Relaxed structures: Fm-3m Al(111) on Pnma AlO2H(100)

11 cells of Al(111) on 6 of AlO2H(100), with [2-31] along [021]; the film is strained by +2.7% and −4.3% in the plane and +1.0% along its normal. The learned potential PET-MAD placed the film on the substrate, for up to three pairs of terminations. DFT then relaxed up to 6 Å on each side of the interface, with the rest of the substrate held and the rest of the film rigid, and the same atoms of each slab alone.

The strained slab of Fm-3m Al(111) alone (Al66), relaxed in r2SCAN+rVV10:
66
Lattice="5.6681 4.3595 0 -5.6681 8.719 0 0 0 25.6" pbc="T T F"
Al 1.366 1.432 7.029
Al -0.695 3.413 7.029
Al 1.881 4.206 7.029
Al 4.458 4.999 7.029
Al -2.756 5.395 7.029
Al -0.179 6.187 7.029
Al 2.397 6.98 7.029
Al -2.241 8.169 7.029
Al 0.336 8.962 7.029
Al -1.725 10.943 7.029
Al 0.851 11.736 7.029
Al -0.158 1.849 9.345
Al 2.418 2.642 9.345
Al -2.219 3.831 9.345
Al 0.358 4.623 9.345
Al 2.934 5.416 9.345
Al -1.704 6.605 9.345
Al 0.873 7.398 9.346
Al -3.765 8.586 9.345
Al -1.188 9.379 9.345
Al 1.388 10.172 9.345
Al -0.673 12.153 9.345
Al 0.359 0.301 11.639
Al 0.874 3.075 11.639
Al 3.451 3.868 11.639
Al -1.187 5.057 11.639
Al 1.389 5.85 11.639
Al 3.966 6.642 11.639
Al -3.248 7.039 11.639
Al -0.672 7.831 11.639
Al 1.905 8.624 11.639
Al -2.733 9.813 11.639
Al -0.156 10.606 11.639
Al 1.389 1.49 13.959
Al -0.672 3.472 13.959
Al 1.905 4.264 13.959
Al 4.481 5.057 13.959
Al -2.733 5.453 13.959
Al -0.156 6.246 13.959
Al 2.42 7.039 13.959
Al -4.794 7.435 13.959
Al -2.217 8.228 13.959
Al 0.359 9.02 13.959
Al -1.702 11.002 13.959
Al -0.16 1.936 16.269
Al 2.417 2.728 16.269
Al -2.221 3.917 16.269
Al 0.355 4.71 16.269
Al 2.932 5.502 16.269
Al -1.706 6.691 16.269
Al 0.871 7.484 16.269
Al -3.767 8.673 16.269
Al -1.19 9.466 16.269
Al 1.386 10.258 16.269
Al -0.675 12.24 16.269
Al 0.344 0.386 18.602
Al 0.859 3.16 18.602
Al 3.435 3.953 18.602
Al -1.202 5.142 18.602
Al 1.374 5.934 18.602
Al 3.951 6.727 18.602
Al -3.263 7.123 18.602
Al -0.687 7.916 18.602
Al 1.89 8.709 18.602
Al -2.748 9.898 18.602
Al -0.172 10.69 18.602
